Relaxed point defects in NiGe2 (Fm-3m)

Each is one defect in a periodic cell, named by the atoms that it adds and removes. Nearby atoms may have rearranged, and its site needn't be the most stable one. Unless it was free, the lattice is the bulk crystal's, which may come from another functional.

As in place of one Ge atom (AsGe31Ni16), relaxed in r2SCAN:
48
Lattice="-5.6819 5.6819 -5.6819 5.6819 5.6819 -5.6819 5.6819 -5.6819 -5.6819" pbc="T T T"
Ge 4.263 4.263 -15.62
Ge 4.251 4.251 -12.774
Ge 7.097 4.263 -12.786
Ge 4.263 7.097 -12.786
Ni 0.007 0.007 -11.357
Ni 2.834 2.834 -11.357
Ni 8.514 2.848 -11.37
Ni 5.675 5.675 -11.355
Ni 2.848 8.514 -11.37
As 1.42 1.42 -9.943
Ge 4.298 1.42 -9.943
Ge 7.102 1.42 -9.943
Ge 9.907 1.42 -9.943
Ge 1.42 4.298 -9.943
Ge 4.26 4.26 -9.938
Ge 1.42 7.102 -9.943
Ge 1.42 9.907 -9.943
Ni 2.834 0.007 -8.53
Ni 8.514 -0.007 -8.516
Ni 0.007 2.834 -8.53
Ni 5.691 2.848 -8.516
Ni 2.848 5.691 -8.516
Ni -0.007 8.514 -8.516
Ge 4.263 -4.256 -7.1
Ge 4.251 -1.41 -7.113
Ge 7.097 -1.422 -7.1
Ge 1.42 1.42 -7.066
Ge 4.26 1.426 -7.104
Ge 7.102 1.42 -7.102
Ge -4.256 4.263 -7.1
Ge -1.41 4.251 -7.113
Ge 1.426 4.26 -7.104
Ge 4.272 4.272 -7.092
Ge -1.422 7.097 -7.1
Ge 1.42 7.102 -7.102
Ni 5.675 0.009 -5.689
Ni 2.848 2.848 -5.673
Ni 0.009 5.675 -5.689
Ge 1.42 -1.42 -4.261
Ge 4.263 -1.422 -4.267
Ge -1.42 1.42 -4.261
Ge 1.42 1.42 -4.261
Ge 4.261 1.42 -4.261
Ge -1.422 4.263 -4.267
Ge 1.42 4.261 -4.261
Ni 2.848 -0.007 -2.85
Ni -0.007 2.848 -2.85
Ge 1.42 1.42 -1.457
